Relaxed structures: amorphous Ga72Si28 oxide

A learned potential made each cell by melting and quenching, and DFT then relaxed it at 0 K.

A cell of the glass, with its volume free (Ga28O64Si11), relaxed in r2SCAN+rVV10:
103
Lattice="10.8475 0 0 0 10.8475 0 0 0 10.8475" pbc="T T T"
O 4.208 6.444 0.01
O 6.326 7.717 0.308
Si 2.989 10.548 0.275
O 4.532 0.274 0.473
Si 8.9 2.174 0.485
O 8.499 3.747 0.657
O 1.521 7.374 0.712
O 10.593 9.893 0.909
O 1.499 4.026 0.984
O 4.311 4.077 1.044
Si 5.407 6.602 1.143
Ga 7.663 8.744 1.104
O 9.909 5.711 1.17
Ga 1.153 2.221 1.301
O 6.548 5.4 1.282
Ga 0.912 5.732 1.356
O 6.059 1.972 1.481
O 2.514 9.95 1.703
Ga 1.02 8.888 1.758
O 8.723 1.423 1.862
Ga 8.344 5.054 2.1
O 6.858 10.037 2.136
Ga 5.417 0.358 2.156
Ga 5.759 3.693 2.17
Ga 2.959 4.063 2.366
O 2.577 2.219 2.596
O 4.86 7.007 2.558
O 8.556 8.067 2.556
O 0.108 1.985 2.842
O 2.105 5.683 2.807
Si 9.55 1.274 3.281
O 7.23 3.957 3.287
O 0.588 7.98 3.321
O 4.49 3.944 3.618
O 9.566 10.553 3.558
Ga 8.039 9.574 3.659
O 4.669 0.066 3.779
O 8.86 5.735 3.819
Ga 9.781 7.334 3.956
Ga 1.589 2.056 4.243
Ga 1.845 6.832 4.233
O 8.776 2.151 4.414
Ga 4.939 7.112 4.376
O 6 8.606 4.491
O 1.369 3.832 4.73
Ga 7.535 4.944 4.823
Si 5.557 10.1 4.843
O 7.069 10.765 4.873
O 0.451 0.971 5.148
O 0.306 6.204 5.145
O 3.322 7.218 5.128
O 8.78 8.48 5.093
Ga 4.406 3.069 5.201
O 3.144 1.766 5.372
O 6.056 5.96 5.39
Ga 7.538 1.559 5.558
Si 0.543 4.686 5.792
O 5.851 2.121 6.063
O 9.985 3.995 6.252
O 4.937 10.164 6.361
Si 0.639 0.181 6.52
O 1.97 10.111 6.539
Ga 3.346 0.384 6.636
O 7.547 4.346 6.64
Si 9.087 8.94 6.635
O 10.275 9.99 6.727
O 4.435 4.053 6.844
O 1.404 4.891 7.135
Ga 5.784 5.297 7.112
O 8.427 1.89 7.225
Si 8.86 3.524 7.305
O 9.33 7.496 7.288
O 7.9 9.868 7.357
O 0.733 1.351 7.692
Ga 4.891 2.479 7.822
Ga 6.033 9.651 7.833
O 5.986 7.903 8.122
O 3.76 1.16 8.194
Ga 8.199 0.549 8.626
Si 1.773 5.352 8.619
O 2.401 6.833 8.633
O 9.152 3.746 8.832
Ga 10.094 7.087 8.85
O 6.312 0.286 8.9
O 5.81 5.436 8.937
O 2.753 4.289 9.316
O 9.902 0.072 9.366
Ga 0.569 1.216 9.449
O 0.264 5.57 9.406
Ga 6.795 6.969 9.436
O 5.391 2.963 9.531
O 0.05 8.521 9.539
O 8.537 6.401 9.695
O 3.043 9.42 9.978
Ga 4.394 4.557 10.077
O 7.877 1.547 10.242
Ga 2.784 7.635 10.196
Ga 9.459 4.86 10.273
Si 9.973 9.568 10.317
Ga 5.9 1.447 10.447
O 8.397 9.177 10.356
O 1.916 0.966 10.755
O 10.493 2.204 10.816

A cell of the glass, with its volume free (Ga28O62Si10), relaxed in r2SCAN+rVV10:
100
Lattice="10.8436 0 0 0 10.8436 0 0 0 10.8436" pbc="T T T"
Ga 10.537 10.309 0.212
O 4.528 5.971 0.25
O 7.601 1.85 0.389
O 10.738 5.846 0.579
O 3.911 0.252 0.838
Ga 6.027 2.726 0.854
O 2.512 4.499 0.973
Si 9.995 4.46 0.996
Si 0.381 7.318 1.138
O 2.005 7.489 1.054
Ga 2.295 1.065 1.402
Ga 4.658 9.526 1.44
O 9.137 10.161 1.487
O 0.795 0.059 1.722
Ga 7.683 0.477 1.699
O 0.217 3.45 1.666
O 8.636 4.537 1.808
O 5.574 4.188 1.919
Ga 4.916 6.061 2.084
Si 1.738 3.816 2.222
O 6.381 9.813 2.235
O 6.123 1.556 2.313
O 4.404 7.904 2.378
O 10.506 7.555 2.544
O 2.479 2.41 2.607
O 6.642 6.675 2.693
Ga 10.221 0.018 2.916
O 8.886 1.34 2.988
Ga 7.802 5.308 3.152
O 3.857 10.27 3.287
O 1.534 4.775 3.506
Ga 6.625 8.372 3.478
Ga 5.251 0.551 3.585
Ga 5.157 3.786 3.704
O 4.225 5.375 3.809
Ga 3.636 8.572 3.989
O 7.021 3.849 4.145
Ga 9.696 7.865 4.13
Ga 7.806 2.171 4.227
O 10.639 9.753 4.301
O 8.101 8.932 4.447
O 4.699 2.172 4.479
O 8.73 6.208 4.455
O 6.779 0.614 4.636
Ga 2.503 5.798 4.636
O 2.297 7.601 4.561
O 5.305 8.427 4.988
O 8.865 1.697 5.711
Ga 8.043 10.617 5.678
O 10.665 7.515 5.788
O 3.343 0.502 5.933
O 0.113 3.377 5.907
Si 4.112 1.941 6.005
Ga 7.838 5.738 6.048
O 6.105 6.164 6.038
Ga 0.169 9.396 6.062
O 3.217 3.22 6.216
Si 5.425 7.56 6.434
Si 9.527 2.971 6.531
O 8.426 4.135 6.502
O 2.147 5.522 6.565
O 9.349 9.878 6.749
Ga 1.608 3.55 6.926
O 3.952 7.271 7.021
O 1.705 9.495 6.99
O 5.27 1.837 7.114
O 8.495 7.062 7.228
Si 2.469 0.066 7.26
Si 10.127 6.985 7.255
O 7.11 10.76 7.299
O 1.368 1.251 7.46
O 6.169 8.407 7.61
O 10.673 5.638 7.844
Si 3 6.221 7.799
Ga 8.265 8.913 7.984
Si 6.381 1.137 8.069
O 9.806 2.678 8.122
O 10.396 8.227 8.242
O 3.442 10.774 8.514
O 7.29 2.323 8.594
O 3.641 5.095 8.732
O 1.375 3.492 8.802
Ga 10.572 4.242 8.932
O 2.308 7.252 9.013
Ga 1.017 8.621 9.22
Ga 0.907 1.465 9.257
Ga 5.901 9.286 9.297
O 5.718 0.351 9.391
Ga 8.686 2.189 9.739
O 7.694 9.13 9.669
O 1.094 10.333 9.736
Ga 3.949 1.01 9.942
O 10.119 1.108 10.159
O 4.729 2.789 10.381
O 9.49 3.9 10.36
Ga 3.668 4.34 10.424
O 2.264 1.764 10.496
O 4.613 8.718 10.526
Ga 3.349 7.312 10.681
O 10.735 8.392 10.835
